Relaxed surfaces of PdGe4O4 (F-43m)

Miller indices refer to the conventional cell with roughly a = 9.6 Å. A slab's termination, or an adsorbate's site, needn't be the most stable one. Unless it was free, the lattice is the bulk crystal's, which may come from another functional.

A (111) slab (12 Ge, 12 O and 3 Pd atoms), relaxed in r2SCAN+rVV10 with the first 9 atoms held:
27
Lattice="6.7085 0 0 -3.3543 5.8098 0 0 0 28.581" pbc="T T F"
Ge 3.354 1.937 12.617
O 3.354 0.449 13.86
O 2.066 2.68 13.86
O 4.643 2.68 13.86
Ge 1.911 1.103 14.975
Ge 4.798 1.103 14.975
Ge 3.354 3.603 14.975
Pd 0 0 15.755
O 3.354 1.937 15.963
Ge 0 3.873 7.12
O 0 2.381 8.39
O -1.292 4.619 8.39
O 1.292 4.619 8.39
Ge -1.442 3.04 9.501
Ge 1.442 3.04 9.501
Ge 0 5.539 9.501
Pd 3.354 1.937 10.276
O 0 3.873 10.49
Ge 0 0 18.095
O 1.281 0.739 19.342
O 5.428 0.739 19.342
O 3.354 4.331 19.342
Ge 0 1.646 20.473
Ge -1.928 4.987 20.473
Ge 1.928 4.987 20.473
Pd 0 3.873 21.022
O 0 0 21.478

A (110) slab (16 Ge, 16 O and 4 Pd atoms), relaxed in r2SCAN+rVV10:
36
Lattice="6.7085 0 0 0 9.4873 0 0 0 27.23" pbc="T T F"
Ge 0 8.271 7.095
O 0 6.302 7.173
Ge 1.427 6.139 8.468
Ge 5.281 6.139 8.468
O 1.292 8.069 8.551
O 5.417 8.069 8.551
Pd 3.354 4.88 8.762
O 0 6.224 9.774
Ge 0 8.132 9.995
Ge 3.354 3.311 10.484
O 3.354 1.386 10.654
O 2.072 3.222 11.939
O 4.637 3.222 11.939
Pd 0 9.433 11.939
Ge 1.909 1.292 11.951
Ge 4.799 1.292 11.951
O 3.354 1.4 13.232
Ge 3.354 3.337 13.382
Ge 0 8.08 13.848
O 0 6.143 13.998
Pd 3.354 4.69 15.291
Ge 1.445 6.036 15.279
Ge 5.264 6.036 15.279
O 1.283 7.966 15.291
O 5.426 7.966 15.291
O 0 6.13 16.576
Ge 0 8.054 16.746
Ge 3.354 3.389 17.235
O 3.354 1.48 17.456
Pd 0 0.137 18.468
O 2.062 3.325 18.679
O 4.646 3.325 18.679
Ge 1.927 1.396 18.762
Ge 4.782 1.396 18.762
O 3.354 1.558 20.057
Ge 3.354 3.527 20.135

A (331) slab (20 Ge, 20 O and 5 Pd atoms), relaxed in r2SCAN+rVV10 with the first 18 atoms held:
45
Lattice="6.7085 0 0 3.3543 14.6209 0 0 0 26.0884" pbc="T T F"
Ge 4.798 10.549 11.19
Ge 8.619 10.549 11.19
Ge 3.354 2.971 11.493
Pd 6.709 9.234 11.5
O 3.354 1.126 12.087
Ge 3.354 12.868 12.127
O 3.354 10.952 12.419
O 2.066 3.195 12.923
O 4.643 3.195 12.923
Ge 1.911 1.315 13.367
Ge 4.798 1.315 13.367
Pd 0 0 13.676
Ge 6.709 8.358 13.67
Ge 3.354 3.633 14.303
O 6.709 6.513 14.264
O 3.354 1.717 14.595
O 5.42 8.582 15.1
O 7.997 8.582 15.1
Ge 6.709 7.004 7.048
O 6.709 5.105 7.565
O 5.416 7.136 8.512
O 8.001 7.136 8.512
Ge 1.428 5.237 8.864
Ge 5.281 5.237 8.864
Ge 3.354 12.218 9.296
Pd 3.354 4.083 9.446
Ge 6.709 7.521 9.907
O 3.354 10.356 9.915
O 6.709 5.611 10.117
O 4.646 12.431 10.755
O 8.771 12.431 10.755
Ge 5.287 6.724 15.58
Ge 8.13 6.724 15.58
Pd 3.354 5.483 15.667
Ge 3.354 13.822 15.873
Ge 6.709 9.061 16.477
O 3.354 12.024 16.548
O 6.709 7.154 16.818
O 4.646 14.11 17.29
O 8.771 14.11 17.29
Pd 6.709 10.966 17.813
Ge 4.782 12.259 17.834
Ge 8.635 12.259 17.834
Ge 6.709 0.035 18.657
O 3.354 12.726 19.052

A (551) slab (32 Ge, 32 O and 8 Pd atoms), relaxed in r2SCAN+rVV10 with the first 35 atoms held:
72
Lattice="6.7085 0 0 3.3543 23.9543 0 0 0 26.555" pbc="T T F"
Ge 3.354 3.157 11.125
O 2.066 12.644 11.242
O 4.643 12.644 11.242
Ge 3.354 22.349 11.327
O 3.354 20.414 11.444
O 3.354 1.266 11.55
Ge 1.911 10.732 11.512
Ge 4.798 10.732 11.512
Pd 6.709 9.394 11.701
Ge 6.709 17.717 12.454
O 2.066 3.251 12.57
O 4.643 3.251 12.57
Ge 3.354 12.955 12.656
Ge 1.911 1.338 12.841
Ge 4.798 1.338 12.841
O 3.354 11.021 12.773
O 6.709 15.826 12.878
Pd 0 0 13.03
Ge 6.709 8.324 13.782
O 5.42 17.811 13.899
O 7.997 17.811 13.899
Ge 3.354 3.561 13.984
O 3.354 1.627 14.101
O 6.709 6.433 14.207
Ge 5.265 15.898 14.169
Ge 8.152 15.898 14.169
Pd 3.354 14.56 14.358
Ge 3.354 22.884 15.111
O 1.288 8.417 15.227
O 5.42 8.417 15.227
Ge 6.709 18.122 15.313
O 6.709 16.187 15.43
Ge 1.444 6.504 15.498
Ge 5.265 6.504 15.498
O 3.354 20.993 15.535
Ge 6.709 7.576 7.062
O 6.709 5.638 7.409
Ge 3.354 22.049 8.444
O 1.292 7.577 8.531
O 5.416 7.577 8.531
Ge 1.428 5.656 8.714
Ge 5.281 5.656 8.714
O 3.354 20.118 8.826
Pd 3.354 4.454 9.191
Ge 3.354 12.559 9.772
O 4.642 22.068 9.918
O 8.775 22.068 9.918
O 6.709 5.916 9.996
Ge 6.709 7.837 9.956
Ge 4.774 20.152 10.128
Ge 8.644 20.152 10.128
O 3.354 10.648 10.226
Pd 6.709 18.967 10.516
Pd 3.354 5.254 15.517
Ge 3.354 13.551 16.468
O 4.642 23.004 16.543
O 8.775 23.004 16.543
Ge 6.709 8.722 16.65
O 6.709 6.796 16.773
Pd 6.709 19.859 16.828
Ge 4.774 21.106 16.872
Ge 8.643 21.106 16.872
O 3.354 11.696 16.961
O 2.062 13.698 17.906
O 4.647 13.698 17.906
Ge 3.354 23.396 17.965
Pd 6.709 10.514 18.139
O 3.354 21.434 18.132
Ge 1.926 11.801 18.266
Ge 4.782 11.801 18.266
Ge 3.354 14.107 19.319
O 3.354 12.148 19.523
